Relaxed structures: Pm-3m YB6(111) on Pm-3m LaMg(111)

1 cell of YB6(111) on 1 of LaMg(111), with [1-10] along [10-1]; the film is strained by −3.0% and −3.0% in the plane and +3.9% along its normal. The learned potential PET-MAD placed the film on the substrate, for up to three pairs of terminations. DFT then relaxed up to 6 Å on each side of the interface, with the rest of the substrate held and the rest of the film rigid, and the same atoms of each slab alone.

The interface (30 B, 6 La, 6 Mg and 5 Y atoms), relaxed in r2SCAN+rVV10:
47
Lattice="5.6052 0 0 -2.8026 4.8542 0 0 0 38.4" pbc="T T F"
Mg 0.003 3.224 7.139
La 2.803 1.605 8.059
Mg 2.802 4.842 8.949
La -0.004 3.231 10.286
Mg 2.803 1.615 11.421
La 0 0 12.523
Mg 0 3.236 13.667
La 2.805 1.618 14.836
Mg 5.6 0.005 15.822
Mg 2.831 1.622 17.928
La 0.023 3.241 17.93
La 0.019 0.015 19.103
B 0.018 2.28 20.642
B -0.821 3.734 20.647
B 0.857 3.742 20.641
Y 2.826 1.631 21.331
B 0.019 1.037 21.701
B -1.901 4.358 21.702
B 1.935 4.361 21.701
B 0.886 0.514 23.132
B 4.762 0.514 23.135
B 2.821 3.869 23.132
Y 0.017 3.252 23.237
B 1.96 1.133 24.189
B 3.689 1.133 24.192
B 2.821 2.63 24.188
B 2.824 0.637 25.621
B 1.959 2.13 25.619
B 3.684 2.132 25.62
Y 0.017 0.017 26.171
B -0.841 2.758 26.67
B 0.877 2.754 26.669
B 0.022 4.242 26.67
B 0.016 2.252 28.082
B -0.845 3.75 28.081
B 0.883 3.75 28.083
Y 2.819 1.639 28.646
B 0.018 0.998 29.088
B -1.932 4.378 29.087
B 1.97 4.378 29.09
B 0.866 0.505 30.535
B 4.785 0.502 30.54
B 2.824 3.896 30.537
Y 0.012 3.247 30.755
B 2.033 1.174 31.368
B 3.619 1.177 31.374
B 2.825 2.553 31.374

The strained slab of Pm-3m YB6(111) alone (30 B and 5 Y atoms), relaxed in r2SCAN+rVV10:
35
Lattice="5.6052 0 0 -2.8026 4.8542 0 0 0 24" pbc="T T F"
B 0.024 2.326 6.637
B -0.777 3.71 6.648
B 0.822 3.711 6.639
Y 2.816 1.636 7.292
B 0.021 1.003 7.539
B 1.967 4.375 7.54
B -1.922 4.372 7.552
B 0.879 0.517 8.992
B 4.759 0.516 8.989
B 2.817 3.875 8.992
Y 0.015 3.256 9.42
B 1.952 1.134 10.044
B 3.688 1.135 10.041
B 2.818 2.638 10.045
B 2.825 0.636 11.464
B 1.961 2.13 11.467
B 3.686 2.133 11.464
Y 0.019 0.016 12.006
B -0.838 2.757 12.506
B 0.879 2.753 12.505
B 0.024 4.242 12.506
B 0.019 2.251 13.917
B -0.843 3.749 13.916
B 0.886 3.749 13.919
Y 2.822 1.638 14.481
B 0.021 0.997 14.924
B -1.929 4.377 14.922
B 1.973 4.377 14.926
B 0.869 0.504 16.371
B 4.787 0.501 16.375
B 2.826 3.895 16.372
Y 0.015 3.246 16.59
B 2.035 1.174 17.203
B 3.622 1.176 17.21
B 2.828 2.552 17.21

The interface (30 B, 6 La, 6 Mg and 5 Y atoms), relaxed in r2SCAN+rVV10:
47
Lattice="5.6052 0 0 -2.8026 4.8542 0 0 0 38.4" pbc="T T F"
La 2.801 4.837 6.971
Mg -0.002 3.224 8.08
La 2.801 1.611 9.073
Mg 2.802 4.85 10.227
La -0.002 3.235 11.443
Mg 2.803 1.618 12.539
La 0 0 13.683
Mg 0.013 3.232 14.804
La 2.813 1.619 15.86
Mg 0.002 0.01 17.161
La 0.006 3.247 18.245
Mg 2.831 1.619 19.552
B -0.821 2.747 20.8
B 0.868 2.755 20.805
B 0.028 4.219 20.8
Y 0.026 0.003 21.052
B 2.828 0.607 21.87
B 1.949 2.13 21.867
B 3.708 2.128 21.871
B 1.958 1.126 23.303
B 3.685 1.127 23.312
B 2.825 2.624 23.303
Y 0.023 3.242 23.347
B 0.882 0.506 24.367
B 4.761 0.505 24.374
B 2.823 3.866 24.367
B 0.022 1.002 25.802
B -1.915 4.363 25.799
B 1.963 4.36 25.802
Y 2.826 1.627 26.357
B 0.021 2.25 26.856
B -0.834 3.74 26.857
B 0.882 3.735 26.857
B -0.844 2.745 28.268
B 0.887 2.743 28.27
B 0.023 4.24 28.267
Y 0.026 0.011 28.832
B 2.825 0.641 29.273
B 1.974 2.116 29.277
B 3.676 2.116 29.274
B 1.983 1.135 30.723
B 3.673 1.135 30.722
B 2.827 2.594 30.726
Y 0.015 3.245 30.941
B 0.821 0.462 31.561
B 4.836 0.46 31.554
B 2.829 3.941 31.561
